Relaxed structures from a DFT study of an adatom of Sb on free-standing monolayer 2H-MoS2

They can include metastable forms and reference structures, such as a clean host or a free molecule. Learned potentials proposed many of the starting structures, and made any amorphous part.

A slab (Mo36S72Sb, charge +2, net moment 1 μB), relaxed in HSE06:
109
Lattice="18.902 0 0 -9.451 16.3696 0 0 0 19" pbc="T T F"
S 0.004 1.819 6.721
S 3.153 1.817 6.71
S 6.298 1.817 6.699
S 9.451 1.823 6.7
S 12.605 1.817 6.708
S 15.746 1.815 6.719
S -1.572 4.539 6.709
S 1.574 4.542 6.704
S 4.726 4.549 6.7
S 7.88 4.546 6.697
S 11.024 4.544 6.7
S 14.175 4.547 6.706
S -3.154 7.27 6.699
S 0 7.275 6.7
S 3.155 7.273 6.699
S 6.3 7.273 6.7
S 9.45 7.278 6.7
S 12.604 7.274 6.7
S -4.728 10.007 6.7
S -1.572 10.002 6.697
S 1.576 10.002 6.7
S 4.728 10.007 6.704
S 7.879 10.003 6.71
S 11.021 10.001 6.705
S -6.304 12.734 6.711
S -3.155 12.731 6.699
S 0.002 12.737 6.699
S 3.159 12.734 6.708
S 6.303 12.728 6.72
S 9.448 12.732 6.719
S -7.877 15.462 6.719
S -4.727 15.465 6.705
S -1.572 15.46 6.699
S 1.575 15.461 6.705
S 4.725 15.467 6.719
S 7.878 15.459 6.759
Mo 7.871 2.727 8.248
Mo 6.306 5.453 8.249
Mo 9.451 5.461 8.249
Mo -4.725 8.189 8.249
Mo -1.58 8.182 8.248
Mo 1.581 8.181 8.248
Mo -3.146 10.91 8.248
Mo 0 10.919 8.247
Mo -1.579 13.639 8.248
Mo 0.027 0.017 8.282
Mo 3.154 -0.002 8.264
Mo 6.306 -0.001 8.251
Mo 9.449 0.006 8.25
Mo 12.592 0 8.262
Mo 15.728 0.013 8.281
Mo 1.583 2.732 8.264
Mo 4.73 2.734 8.253
Mo 11.028 2.727 8.253
Mo 14.172 2.735 8.263
Mo 17.323 2.725 8.268
Mo -3.147 5.455 8.254
Mo 0.002 5.46 8.253
Mo 3.148 5.455 8.251
Mo 12.595 5.456 8.251
Mo 4.726 8.187 8.25
Mo 7.873 8.179 8.253
Mo 11.03 8.18 8.251
Mo 3.148 10.91 8.252
Mo 6.301 10.903 8.263
Mo 9.454 10.911 8.263
Mo 12.597 10.908 8.254
Mo -7.876 13.641 8.268
Mo -4.723 13.647 8.254
Mo 1.578 13.639 8.252
Mo 4.726 13.646 8.266
Mo 7.875 13.61 8.282
S 0.01 1.841 9.82
S 3.165 1.824 9.809
S 6.303 1.818 9.8
S 9.447 1.823 9.8
S 12.593 1.824 9.809
S 15.739 1.837 9.821
S 7.879 4.546 9.798
S 11.021 4.547 9.8
S -1.572 4.554 9.807
S 1.578 4.556 9.806
S 4.728 4.553 9.8
S 14.171 4.559 9.804
S -3.153 7.276 9.799
S 0 7.281 9.798
S 3.153 7.274 9.799
S 6.298 7.269 9.799
S 9.452 7.274 9.801
S 12.605 7.274 9.799
S -4.723 10.005 9.799
S -1.572 10.002 9.796
S 1.571 10 9.797
S 4.719 9.997 9.805
S 7.879 9.99 9.809
S 11.03 9.992 9.805
S -6.291 12.727 9.806
S -3.15 12.728 9.799
S -0.003 12.734 9.798
S 3.146 12.727 9.806
S 6.287 12.711 9.819
S 9.463 12.715 9.822
S -7.855 15.457 9.822
S -4.714 15.462 9.805
S -1.572 15.458 9.799
S 1.562 15.457 9.803
S 4.703 15.461 9.82
S 7.878 15.459 9.798
Sb 7.88 15.449 12.303

A slab (Mo36S72Sb, charge -1), relaxed in r2SCAN+rVV10:
109
Lattice="19.0338 0 0 -9.5169 16.4837 0 0 0 19" pbc="T T F"
S 3.17 1.831 6.792
S 6.345 1.829 6.798
S 9.517 1.829 6.798
S 12.693 1.83 6.793
S 15.861 1.85 6.767
S 0.002 1.85 6.767
S -1.586 4.581 6.798
S 1.585 4.585 6.795
S 4.757 4.579 6.797
S 7.931 4.578 6.799
S 11.105 4.579 6.798
S 14.277 4.584 6.796
S -3.171 7.328 6.803
S -0.002 7.329 6.803
S 3.17 7.328 6.801
S 6.343 7.326 6.796
S 9.519 7.326 6.797
S 12.692 7.327 6.801
S -4.755 10.073 6.803
S -1.586 10.073 6.807
S 1.583 10.074 6.803
S 4.753 10.072 6.795
S 7.931 10.075 6.791
S 11.109 10.071 6.795
S -6.342 12.82 6.798
S -3.17 12.818 6.804
S -0.001 12.818 6.804
S 3.171 12.821 6.799
S 6.329 12.81 6.765
S 9.533 12.81 6.765
S -7.913 15.559 6.767
S -4.754 15.563 6.796
S -1.586 15.564 6.803
S 1.583 15.564 6.796
S 4.743 15.56 6.768
S 7.931 15.568 6.786
Mo 0.03 0.016 8.307
Mo 15.834 0.017 8.308
Mo 1.579 2.749 8.342
Mo 4.757 2.746 8.35
Mo 14.285 2.748 8.343
Mo 17.448 2.735 8.341
Mo 7.93 8.242 8.349
Mo 6.34 10.996 8.341
Mo 9.522 10.995 8.341
Mo 4.77 13.743 8.341
Mo 7.931 13.702 8.307
Mo 11.093 13.742 8.34
Mo -6.347 16.477 8.343
Mo 3.177 16.476 8.344
Mo 6.344 -0.001 8.355
Mo 9.518 -0.001 8.355
Mo 7.931 2.745 8.354
Mo 11.105 2.745 8.35
Mo -3.172 5.495 8.354
Mo 0 5.495 8.354
Mo 3.171 5.494 8.353
Mo 6.344 5.494 8.353
Mo 9.518 5.494 8.353
Mo 12.691 5.494 8.354
Mo -4.757 8.242 8.359
Mo -1.586 8.242 8.361
Mo 1.585 8.243 8.359
Mo 4.759 8.243 8.353
Mo 11.103 8.243 8.353
Mo -6.344 10.989 8.354
Mo -3.172 10.989 8.361
Mo 0 10.989 8.361
Mo 3.172 10.989 8.354
Mo -4.757 13.736 8.355
Mo -1.586 13.734 8.36
Mo 1.586 13.737 8.355
S -0.001 1.81 9.898
S 3.165 1.828 9.9
S 6.342 1.831 9.908
S 9.52 1.831 9.909
S 12.698 1.827 9.9
S 15.865 1.81 9.899
S -1.586 4.565 9.904
S 1.584 4.573 9.907
S 4.757 4.576 9.907
S 7.931 4.578 9.908
S 11.105 4.576 9.908
S 14.278 4.573 9.907
S -3.172 7.323 9.915
S 0 7.323 9.914
S 3.174 7.326 9.91
S 6.346 7.328 9.907
S 9.515 7.328 9.907
S 12.688 7.326 9.911
S -4.761 10.074 9.915
S -1.586 10.073 9.917
S 1.589 10.075 9.915
S 4.763 10.079 9.907
S 7.931 10.081 9.899
S 11.099 10.079 9.906
S -6.357 12.828 9.903
S -3.174 12.821 9.915
S 0.003 12.821 9.916
S 3.186 12.828 9.904
S 6.363 12.833 9.899
S 9.499 12.832 9.897
S -7.95 15.577 9.898
S -4.765 15.568 9.908
S -1.586 15.569 9.912
S 1.594 15.569 9.909
S 4.78 15.577 9.899
S 7.932 15.566 9.919
Sb 7.946 15.578 12.235

A slab (Mo36S72Sb, charge -1, net moment 2 μB), relaxed in r2SCAN+rVV10:
109
Lattice="19.0338 0 0 -9.5169 16.4837 0 0 0 19" pbc="T T F"
S 0.005 1.844 6.753
S 3.177 1.832 6.766
S 6.349 1.833 6.766
S 9.52 1.832 6.769
S 12.694 1.832 6.771
S 15.862 1.839 6.767
S -1.583 4.579 6.772
S 1.59 4.584 6.766
S 4.762 4.58 6.765
S 7.935 4.579 6.766
S 11.108 4.581 6.768
S 14.278 4.582 6.77
S -3.168 7.329 6.771
S 0.002 7.328 6.77
S 3.175 7.327 6.767
S 6.348 7.328 6.765
S 9.521 7.327 6.766
S 12.695 7.327 6.769
S -4.754 10.075 6.77
S -1.582 10.074 6.772
S 1.589 10.076 6.77
S 4.758 10.072 6.766
S 7.935 10.073 6.765
S 11.111 10.073 6.766
S -6.34 12.821 6.769
S -3.168 12.822 6.771
S 0.003 12.821 6.772
S 3.176 12.822 6.772
S 6.338 12.814 6.751
S 9.529 12.812 6.755
S -7.916 15.568 6.758
S -4.752 15.567 6.767
S -1.581 15.567 6.77
S 1.588 15.569 6.771
S 4.755 15.569 6.768
S 7.932 15.571 6.786
Mo 0.029 0.025 8.305
Mo 3.18 0 8.319
Mo 6.349 0.002 8.322
Mo 9.519 0.001 8.323
Mo 12.688 -0.001 8.324
Mo 15.843 0.016 8.327
Mo -1.579 2.744 8.323
Mo 1.587 2.75 8.318
Mo 4.763 2.749 8.319
Mo 7.934 2.749 8.32
Mo 11.106 2.749 8.322
Mo 14.279 2.753 8.324
Mo -3.169 5.497 8.325
Mo 0.004 5.496 8.322
Mo 3.177 5.496 8.32
Mo 6.348 5.496 8.319
Mo 9.52 5.496 8.32
Mo 12.692 5.497 8.323
Mo -4.755 8.244 8.324
Mo -1.582 8.243 8.325
Mo 1.59 8.243 8.323
Mo 4.763 8.242 8.32
Mo 7.934 8.242 8.318
Mo 11.107 8.242 8.321
Mo -6.341 10.99 8.323
Mo -3.169 10.991 8.325
Mo 0.004 10.99 8.325
Mo 3.176 10.99 8.323
Mo 6.346 10.991 8.317
Mo 9.524 10.988 8.318
Mo -7.932 13.74 8.317
Mo -4.754 13.738 8.323
Mo -1.583 13.737 8.325
Mo 1.589 13.738 8.325
Mo 4.768 13.736 8.322
Mo 7.927 13.702 8.299
S 0.007 1.829 9.875
S 3.178 1.833 9.872
S 6.348 1.835 9.874
S 9.518 1.834 9.875
S 12.691 1.834 9.876
S 15.862 1.84 9.88
S -1.58 4.577 9.877
S 1.592 4.58 9.874
S 4.762 4.58 9.873
S 7.934 4.58 9.874
S 11.105 4.582 9.875
S 14.277 4.583 9.878
S -3.168 7.328 9.878
S 0.004 7.326 9.877
S 3.178 7.326 9.874
S 6.349 7.328 9.873
S 9.518 7.327 9.874
S 12.692 7.327 9.877
S -4.757 10.075 9.878
S -1.582 10.074 9.878
S 1.591 10.075 9.877
S 4.763 10.073 9.874
S 7.935 10.073 9.871
S 11.107 10.074 9.875
S -6.346 12.824 9.873
S -3.17 12.823 9.878
S 0.003 12.821 9.879
S 3.181 12.821 9.877
S 6.356 12.821 9.874
S 9.512 12.819 9.87
S -7.926 15.577 9.872
S -4.754 15.57 9.875
S -1.583 15.569 9.877
S 1.586 15.57 9.879
S 4.754 15.569 9.88
S 7.94 15.564 9.855
Sb 7.87 15.611 12.249

A slab (Mo36S72Sb, charge -1), relaxed in HSE06:
109
Lattice="18.902 0 0 -9.451 16.3696 0 0 0 19" pbc="T T F"
S 0 1.837 6.773
S 3.147 1.817 6.794
S 6.301 1.817 6.797
S 9.452 1.817 6.797
S 12.605 1.817 6.794
S 15.752 1.837 6.773
S -1.575 4.549 6.802
S 4.724 4.549 6.798
S 7.876 4.548 6.798
S 11.029 4.549 6.798
S 1.573 4.552 6.799
S 14.179 4.553 6.799
S -3.148 7.278 6.807
S -0.001 7.278 6.807
S 3.148 7.278 6.804
S 6.299 7.278 6.799
S 9.453 7.278 6.799
S 12.605 7.278 6.804
S -4.723 10.004 6.807
S -1.575 10.003 6.81
S 1.573 10.004 6.807
S 4.721 10.003 6.8
S 7.876 10.008 6.797
S 11.032 10.003 6.8
S -6.299 12.731 6.802
S -3.149 12.729 6.806
S -0.001 12.729 6.806
S 3.149 12.731 6.802
S 6.286 12.723 6.774
S 9.467 12.723 6.774
S -7.859 15.451 6.773
S -4.722 15.456 6.798
S -1.575 15.456 6.802
S 1.572 15.455 6.797
S 4.71 15.451 6.773
S 7.876 15.46 6.789
Mo 0.028 0.016 8.307
Mo 6.3 -0.001 8.346
Mo 9.452 -0.001 8.346
Mo 15.725 0.016 8.306
Mo 1.568 2.729 8.338
Mo 4.724 2.728 8.342
Mo 7.876 2.727 8.344
Mo 11.028 2.728 8.342
Mo 14.184 2.729 8.338
Mo 17.327 2.717 8.337
Mo -3.15 5.457 8.35
Mo 3.15 5.456 8.348
Mo 6.3 5.457 8.345
Mo 9.452 5.457 8.345
Mo 12.603 5.456 8.348
Mo 4.726 8.186 8.349
Mo 7.876 8.187 8.344
Mo 11.027 8.186 8.349
Mo 6.297 10.92 8.34
Mo 9.455 10.92 8.34
Mo -4.725 13.641 8.349
Mo 1.575 13.641 8.349
Mo 4.735 13.647 8.338
Mo 7.876 13.61 8.308
Mo 11.017 13.647 8.338
Mo -6.303 16.363 8.338
Mo 3.154 16.363 8.337
Mo 0 5.457 8.35
Mo -4.724 8.186 8.354
Mo -1.575 8.185 8.356
Mo 1.574 8.186 8.354
Mo -6.3 10.913 8.351
Mo -3.15 10.913 8.356
Mo 0 10.913 8.356
Mo 3.15 10.913 8.351
Mo -1.575 13.64 8.352
S -0.002 1.796 9.887
S 3.145 1.815 9.886
S 6.299 1.819 9.891
S 9.454 1.819 9.891
S 12.608 1.815 9.886
S 15.754 1.797 9.887
S -1.575 4.533 9.892
S 1.574 4.541 9.894
S 4.725 4.544 9.892
S 7.876 4.547 9.891
S 11.027 4.544 9.892
S 14.179 4.541 9.894
S -3.15 7.272 9.902
S 0.001 7.272 9.902
S 3.152 7.274 9.897
S 6.303 7.277 9.893
S 9.45 7.277 9.893
S 12.6 7.274 9.897
S -4.727 10.005 9.902
S -1.575 10.004 9.904
S 1.578 10.005 9.902
S 4.73 10.009 9.895
S 7.876 10.012 9.888
S 11.022 10.009 9.895
S -6.312 12.74 9.892
S -3.152 12.734 9.901
S 0.003 12.734 9.901
S 3.162 12.739 9.892
S 6.319 12.746 9.889
S 9.433 12.746 9.888
S -7.895 15.47 9.887
S -4.731 15.462 9.893
S -1.575 15.462 9.895
S 1.582 15.462 9.892
S 4.746 15.47 9.887
S 7.876 15.46 9.914
Sb 7.877 15.458 12.227

A slab (Mo36S72Sb, charge -2, net moment 1 μB), relaxed in r2SCAN+rVV10:
109
Lattice="19.0338 0 0 -9.5169 16.4837 0 0 0 19" pbc="T T F"
S 0.002 1.845 6.761
S 3.173 1.846 6.759
S 6.339 1.829 6.78
S 9.517 1.829 6.781
S 12.691 1.83 6.781
S 15.866 1.829 6.778
S -1.583 4.583 6.782
S 1.586 4.578 6.786
S 4.757 4.582 6.782
S 7.929 4.581 6.781
S 11.103 4.579 6.781
S 14.279 4.578 6.782
S -3.17 7.327 6.787
S 0.003 7.326 6.79
S 3.172 7.329 6.79
S 6.342 7.327 6.787
S 9.516 7.328 6.782
S 12.691 7.329 6.782
S -4.753 10.074 6.782
S -1.584 10.075 6.79
S 1.586 10.073 6.793
S 4.758 10.074 6.79
S 7.927 10.075 6.783
S 11.103 10.079 6.779
S -6.332 12.816 6.761
S -3.174 12.821 6.787
S 0.002 12.819 6.79
S 3.173 12.82 6.79
S 6.345 12.821 6.786
S 9.506 12.814 6.76
S -7.931 15.568 6.785
S -4.746 15.561 6.759
S -1.584 15.565 6.782
S 1.585 15.565 6.787
S 4.758 15.564 6.783
S 7.919 15.562 6.76
Mo 3.201 0.016 8.305
Mo 9.516 0 8.336
Mo 12.691 -0.001 8.337
Mo 19.007 0.015 8.305
Mo -1.578 2.747 8.329
Mo 1.589 2.734 8.33
Mo 4.748 2.747 8.329
Mo 7.93 2.747 8.332
Mo 11.104 2.747 8.333
Mo 14.279 2.745 8.332
Mo -3.17 5.494 8.336
Mo 0 5.493 8.339
Mo 3.172 5.494 8.34
Mo 6.344 5.494 8.337
Mo 9.517 5.496 8.333
Mo 12.69 5.495 8.333
Mo -4.758 8.244 8.336
Mo -1.585 8.243 8.342
Mo 1.587 8.241 8.345
Mo 4.759 8.242 8.343
Mo 7.931 8.244 8.337
Mo 11.103 8.246 8.332
Mo -6.34 10.997 8.329
Mo -3.174 10.99 8.339
Mo 0 10.99 8.345
Mo 3.173 10.99 8.345
Mo 6.345 10.991 8.34
Mo 9.514 10.997 8.33
Mo -4.768 13.745 8.33
Mo -1.587 13.737 8.34
Mo 1.587 13.736 8.343
Mo 4.76 13.736 8.34
Mo 7.942 13.743 8.33
Mo 11.102 13.705 8.306
Mo -3.178 16.475 8.329
Mo 6.35 16.478 8.329
S 0.002 1.813 9.887
S 3.172 1.814 9.888
S 6.338 1.828 9.882
S 9.516 1.832 9.887
S 12.692 1.833 9.887
S 15.867 1.828 9.884
S -1.584 4.574 9.89
S 1.586 4.565 9.889
S 4.758 4.573 9.89
S 7.931 4.578 9.887
S 11.103 4.579 9.886
S 14.277 4.576 9.886
S -3.175 7.325 9.891
S 0.001 7.322 9.896
S 3.173 7.324 9.896
S 6.346 7.325 9.891
S 9.52 7.328 9.887
S 12.688 7.329 9.887
S -4.762 10.077 9.89
S -1.589 10.076 9.896
S 1.585 10.073 9.898
S 4.762 10.074 9.896
S 7.936 10.079 9.89
S 11.103 10.081 9.883
S -6.359 12.832 9.887
S -3.184 12.827 9.889
S -0.001 12.822 9.896
S 3.175 12.824 9.896
S 6.356 12.828 9.89
S 9.533 12.83 9.888
S -7.931 15.568 9.915
S -4.774 15.576 9.888
S -1.591 15.571 9.89
S 1.585 15.571 9.891
S 4.766 15.569 9.889
S 7.947 15.577 9.888
Sb -7.934 15.568 12.241

A slab (Mo36S72Sb, charge +1, net moment 2 μB), relaxed in HSE06:
109
Lattice="18.902 0 0 -9.451 16.3696 0 0 0 19" pbc="T T F"
S 0.006 1.837 6.739
S 3.152 1.837 6.734
S 6.301 1.837 6.727
S 9.451 1.837 6.727
S 12.6 1.837 6.735
S 15.746 1.838 6.738
S -1.575 4.56 6.734
S 1.578 4.564 6.73
S 4.727 4.564 6.727
S 7.876 4.564 6.725
S 11.025 4.564 6.727
S 14.174 4.564 6.731
S -3.151 7.29 6.727
S 0.001 7.29 6.727
S 3.152 7.291 6.726
S 6.302 7.291 6.727
S 9.45 7.291 6.727
S 12.6 7.291 6.726
S -4.727 10.021 6.727
S -1.575 10.02 6.725
S 1.577 10.021 6.727
S 4.727 10.018 6.731
S 7.876 10.018 6.734
S 11.025 10.018 6.73
S -3.151 12.75 6.727
S 0.001 12.75 6.727
S 6.302 12.742 6.739
S 9.45 12.742 6.739
S -6.304 12.751 6.734
S 3.154 12.751 6.734
S -7.871 15.481 6.739
S -4.724 15.479 6.731
S -1.575 15.478 6.726
S 1.574 15.479 6.731
S 4.72 15.481 6.738
S 7.876 15.477 6.774
Mo 0.028 0.033 8.296
Mo 3.158 0.018 8.285
Mo 6.303 0.019 8.276
Mo 9.449 0.019 8.276
Mo 12.594 0.018 8.285
Mo 15.724 0.033 8.295
Mo -1.575 2.743 8.286
Mo 4.729 2.747 8.278
Mo 7.876 2.746 8.275
Mo 11.023 2.747 8.278
Mo 1.58 2.751 8.285
Mo 14.172 2.751 8.286
Mo -3.152 5.474 8.278
Mo 0.002 5.474 8.278
Mo 3.153 5.474 8.276
Mo 6.302 5.473 8.275
Mo 9.45 5.473 8.275
Mo 12.599 5.474 8.276
Mo -4.726 8.201 8.274
Mo -1.575 8.201 8.274
Mo 1.576 8.201 8.274
Mo 4.726 8.199 8.276
Mo 7.876 8.197 8.278
Mo 11.026 8.199 8.276
Mo -6.301 10.928 8.278
Mo -3.151 10.93 8.274
Mo 0.001 10.93 8.274
Mo 3.151 10.928 8.278
Mo 6.298 10.922 8.285
Mo 9.454 10.922 8.285
Mo 7.876 13.626 8.295
Mo -7.877 13.659 8.287
Mo -4.724 13.659 8.278
Mo -1.575 13.659 8.274
Mo 1.574 13.659 8.278
Mo 4.727 13.659 8.287
S 3.161 1.841 9.831
S 6.305 1.837 9.825
S 9.447 1.837 9.825
S 12.591 1.841 9.831
S 0.01 1.854 9.838
S 15.743 1.853 9.838
S -1.575 4.57 9.828
S 1.58 4.573 9.828
S 4.729 4.566 9.825
S 7.876 4.564 9.823
S 11.023 4.566 9.825
S 14.172 4.573 9.828
S -3.15 7.294 9.823
S 0 7.294 9.823
S 3.15 7.292 9.824
S 6.3 7.288 9.825
S 9.452 7.288 9.825
S 12.602 7.292 9.824
S -4.723 10.019 9.823
S -1.575 10.02 9.821
S 1.573 10.019 9.823
S 4.72 10.011 9.828
S 7.876 10.008 9.831
S 11.032 10.011 9.828
S -6.295 12.745 9.828
S -3.148 12.747 9.823
S -0.002 12.747 9.823
S 3.145 12.746 9.828
S 6.29 12.731 9.838
S 9.462 12.731 9.838
S -7.855 15.476 9.838
S -4.714 15.476 9.828
S -1.575 15.477 9.824
S 1.564 15.476 9.828
S 4.705 15.476 9.838
S 7.875 15.477 9.797
Sb 7.857 15.474 12.275

A slab (Mo36S72Sb, charge -1, net moment 4 μB), relaxed in HSE06:
109
Lattice="18.902 0 0 -9.451 16.3696 0 0 0 19" pbc="T T F"
S -0.001 1.819 6.207
S 3.15 1.818 6.204
S 6.302 1.819 6.203
S 9.45 1.819 6.203
S 12.601 1.818 6.205
S 15.754 1.819 6.207
S -1.576 4.545 6.206
S 1.576 4.547 6.204
S 4.725 4.548 6.203
S 7.875 4.546 6.203
S 11.027 4.547 6.203
S 14.176 4.548 6.205
S -3.149 7.275 6.204
S -0.001 7.276 6.204
S 3.15 7.274 6.203
S 6.301 7.276 6.203
S 9.45 7.276 6.203
S 12.601 7.274 6.203
S -4.726 10.004 6.204
S -1.575 10.003 6.204
S 1.576 10.004 6.204
S 4.724 10.005 6.203
S 7.875 10.003 6.203
S 11.027 10.004 6.203
S -6.301 12.731 6.204
S -3.149 12.732 6.204
S 0 12.733 6.204
S 3.151 12.732 6.204
S 6.302 12.732 6.204
S 9.45 12.733 6.204
S -7.876 15.461 6.206
S -4.727 15.461 6.204
S -1.576 15.459 6.204
S 1.577 15.461 6.204
S 4.726 15.462 6.206
S 7.876 15.46 6.207
Mo 3.15 0 7.75
Mo 6.301 0 7.749
Mo 9.451 0 7.749
Mo 1.576 2.729 7.75
Mo 4.726 2.728 7.749
Mo 7.876 2.728 7.748
Mo 11.026 2.728 7.749
Mo 14.176 2.729 7.75
Mo -3.151 5.456 7.75
Mo 0 5.456 7.75
Mo 3.151 5.457 7.749
Mo 6.301 5.457 7.748
Mo 9.451 5.456 7.748
Mo 12.601 5.457 7.749
Mo -4.726 8.185 7.749
Mo -1.575 8.185 7.749
Mo 1.575 8.185 7.749
Mo 4.725 8.185 7.748
Mo 7.876 8.184 7.748
Mo 11.026 8.185 7.748
Mo -6.301 10.913 7.749
Mo -3.15 10.913 7.749
Mo 0 10.913 7.749
Mo 3.15 10.913 7.749
Mo 6.3 10.913 7.749
Mo 9.451 10.912 7.749
Mo -7.876 13.641 7.75
Mo -4.726 13.641 7.749
Mo -1.575 13.641 7.749
Mo 1.575 13.642 7.749
Mo 4.726 13.641 7.75
Mo 7.876 13.64 7.75
Mo 0 0 7.752
Mo 12.602 0 7.75
Mo 15.752 0 7.753
Mo -1.575 2.728 7.753
S 0.001 1.821 9.296
S 3.151 1.818 9.295
S 6.302 1.819 9.293
S 9.45 1.82 9.293
S 12.6 1.818 9.295
S 15.752 1.82 9.296
S -1.576 4.547 9.296
S 1.577 4.548 9.294
S 4.725 4.548 9.293
S 7.875 4.546 9.293
S 11.027 4.548 9.293
S 14.174 4.549 9.295
S -3.15 7.276 9.294
S -0.001 7.277 9.294
S 3.15 7.275 9.293
S 6.302 7.275 9.293
S 9.45 7.276 9.293
S 12.6 7.275 9.293
S -4.726 10.005 9.294
S -1.575 10.003 9.294
S 1.576 10.004 9.293
S 4.724 10.004 9.293
S 7.875 10.002 9.293
S 11.027 10.003 9.293
S -6.3 12.73 9.294
S -3.149 12.732 9.294
S -0.001 12.733 9.294
S 3.15 12.731 9.294
S 6.302 12.731 9.294
S 9.451 12.731 9.295
S -7.873 15.46 9.296
S -4.726 15.461 9.294
S -1.576 15.459 9.294
S 1.576 15.46 9.294
S 4.724 15.46 9.296
S 7.876 15.457 9.296
Sb 17.329 0.903 12.797

A slab (Mo36S72Sb, charge +1, net moment 2 μB), relaxed in rev-vdW-DF2:
109
Lattice="19.0201 0 0 -9.5101 16.4719 0 0 0 19" pbc="T T F"
S 0.007 1.836 6.721
S 3.173 1.832 6.722
S 6.341 1.832 6.717
S 9.509 1.832 6.717
S 12.677 1.832 6.722
S 15.844 1.836 6.72
S -1.585 4.572 6.723
S 1.588 4.577 6.72
S 4.757 4.576 6.717
S 7.925 4.575 6.716
S 11.093 4.576 6.717
S 14.262 4.577 6.72
S -3.171 7.319 6.718
S 0 7.319 6.719
S 3.171 7.32 6.718
S 6.341 7.319 6.717
S 9.509 7.319 6.717
S 12.679 7.32 6.718
S -4.757 10.066 6.719
S -1.585 10.066 6.718
S 1.586 10.066 6.719
S 4.755 10.063 6.72
S 7.925 10.062 6.722
S 11.094 10.063 6.72
S -6.342 12.813 6.723
S -3.171 12.813 6.719
S 0.001 12.813 6.719
S 3.172 12.813 6.723
S 6.338 12.802 6.72
S 9.512 12.802 6.72
S -7.917 15.559 6.72
S -4.753 15.559 6.72
S -1.585 15.558 6.718
S 1.583 15.559 6.72
S 4.747 15.56 6.721
S 7.925 15.557 6.749
Mo 0.03 0.017 8.292
Mo 3.177 0.002 8.293
Mo 6.342 0.003 8.287
Mo 9.508 0.002 8.287
Mo 12.673 0.002 8.293
Mo 15.821 0.017 8.292
Mo 4.759 2.747 8.288
Mo 7.925 2.746 8.286
Mo 11.091 2.748 8.288
Mo 17.435 2.742 8.293
Mo 1.59 2.751 8.293
Mo 14.26 2.751 8.293
Mo 0.002 5.49 8.289
Mo 3.173 5.491 8.287
Mo 6.341 5.49 8.286
Mo 9.509 5.49 8.286
Mo 12.677 5.492 8.287
Mo 15.848 5.49 8.289
Mo -4.756 8.235 8.287
Mo -1.585 8.235 8.286
Mo 1.586 8.235 8.287
Mo 4.756 8.233 8.287
Mo 7.925 8.231 8.288
Mo 11.094 8.233 8.287
Mo -3.171 10.982 8.286
Mo 0.001 10.982 8.286
Mo 3.171 10.98 8.289
Mo 6.338 10.974 8.292
Mo 9.512 10.974 8.293
Mo 12.678 10.98 8.289
Mo -4.754 13.728 8.289
Mo -1.585 13.728 8.287
Mo 1.584 13.729 8.289
Mo 4.758 13.728 8.293
Mo 7.925 13.691 8.292
Mo 11.092 13.728 8.292
S 7.926 15.556 9.801
S 0.009 1.843 9.863
S 3.179 1.836 9.859
S 6.343 1.832 9.856
S 9.507 1.832 9.856
S 12.671 1.836 9.859
S 15.841 1.843 9.863
S -1.585 4.577 9.857
S 1.59 4.583 9.858
S 4.758 4.578 9.856
S 7.925 4.575 9.855
S 11.092 4.577 9.856
S 14.26 4.583 9.858
S -3.17 7.322 9.855
S 0 7.322 9.855
S 3.171 7.321 9.855
S 6.34 7.317 9.856
S 9.51 7.317 9.856
S 12.679 7.321 9.855
S -4.754 10.065 9.855
S -1.585 10.066 9.854
S 1.584 10.065 9.855
S 4.751 10.058 9.858
S 7.925 10.055 9.859
S 11.099 10.058 9.858
S -6.338 12.811 9.857
S -3.169 12.811 9.855
S -0.001 12.811 9.855
S 3.168 12.811 9.857
S 6.333 12.796 9.863
S 9.516 12.797 9.863
S -7.909 15.558 9.863
S -4.747 15.558 9.858
S -1.585 15.558 9.856
S 1.576 15.558 9.858
S 4.74 15.558 9.863
Sb 7.923 15.558 12.284
